Relaxed structures: F-43m ScPtSb(110) on F-43m CdTe(110)

1 cell of ScPtSb(110) on 1 of CdTe(110), with [1-10] along [1-10]; the film is strained by +3.0% and +3.0% in the plane and −2.2% along its normal. The learned potential PET-MAD placed the film on the substrate, for up to three pairs of terminations. DFT then relaxed up to 6 Å on each side of the interface, with the rest of the substrate held and the rest of the film rigid, and the same atoms of each slab alone.

The interface (10 Cd, 10 Pt, 10 Sb, 10 Sc and 10 Te atoms), relaxed in r2SCAN+rVV10:
50
Lattice="4.6152 0 0 0 6.5269 0 0 0 57.6" pbc="T T F"
Te 4.613 5.041 7.218
Cd 2.304 3.733 8.024
Cd 4.614 6.459 9.638
Te 2.305 1.579 9.766
Cd 2.308 3.264 12.029
Te 0 4.895 12.029
Cd 0 0 14.336
Te 2.308 1.632 14.336
Cd 2.308 3.264 16.644
Te 0 4.895 16.644
Cd 0 0 18.951
Te 2.308 1.632 18.951
Cd 2.308 3.264 21.259
Te 0 4.895 21.259
Cd 0 0 23.567
Te 2.308 1.632 23.567
Te 0.006 4.832 25.812
Cd 2.314 3.195 25.932
Cd 0.01 6.285 28.152
Te 2.32 1.703 28.332
Sc 0.018 1.734 30.529
Sb 0.019 4.867 30.538
Pt 2.326 3.281 30.684
Pt 0.019 0.08 32.696
Sb 2.326 1.619 32.738
Sc 2.327 4.97 32.697
Sc 0.02 1.71 34.898
Pt 2.327 3.31 34.898
Sb 0.019 4.91 34.887
Pt 0.022 0.049 37.079
Sb 2.328 1.642 37.079
Sc 2.327 4.961 37.079
Sc 0.019 1.697 39.27
Pt 2.329 3.313 39.27
Sb 0.02 4.905 39.271
Pt 0.022 0.049 41.462
Sb 2.328 1.642 41.462
Sc 2.327 4.961 41.462
Sc 0.019 1.697 43.654
Pt 2.329 3.313 43.654
Sb 0.02 4.905 43.654
Pt 0.022 0.049 45.845
Sb 2.328 1.642 45.845
Sc 2.327 4.961 45.845
Pt 2.326 3.333 48.035
Sb 0.02 4.892 48.023
Sc 0.022 1.735 48.051
Pt 0.023 0.125 50.024
Sc 2.329 5.081 50.091
Sb 2.326 1.71 50.389

The strained slab of F-43m ScPtSb(110) alone (10 Pt, 10 Sb and 10 Sc atoms), relaxed in r2SCAN+rVV10:
30
Lattice="4.6152 0 0 0 6.5269 0 0 0 33.6" pbc="T T F"
Sb 0.021 4.991 6.806
Sc 0.021 1.81 7.075
Pt 2.329 3.33 7.176
Sc 2.329 4.988 9.112
Pt 0.021 0.102 9.162
Sb 2.328 1.609 9.158
Sc 0.021 1.715 11.334
Pt 2.328 3.302 11.331
Sb 0.021 4.903 11.313
Pt 0.023 0.039 13.508
Sb 2.329 1.631 13.508
Sc 2.328 4.95 13.508
Sc 0.02 1.687 15.699
Pt 2.33 3.302 15.699
Sb 0.021 4.895 15.699
Pt 0.023 0.039 17.891
Sb 2.329 1.631 17.891
Sc 2.328 4.95 17.891
Sc 0.02 1.687 20.082
Pt 2.33 3.302 20.082
Sb 0.021 4.895 20.082
Pt 0.023 0.039 22.274
Sb 2.329 1.631 22.274
Sc 2.328 4.95 22.274
Sc 0.023 1.724 24.479
Pt 2.327 3.323 24.464
Sb 0.021 4.882 24.452
Pt 0.024 0.115 26.453
Sc 2.33 5.071 26.52
Sb 2.327 1.7 26.818
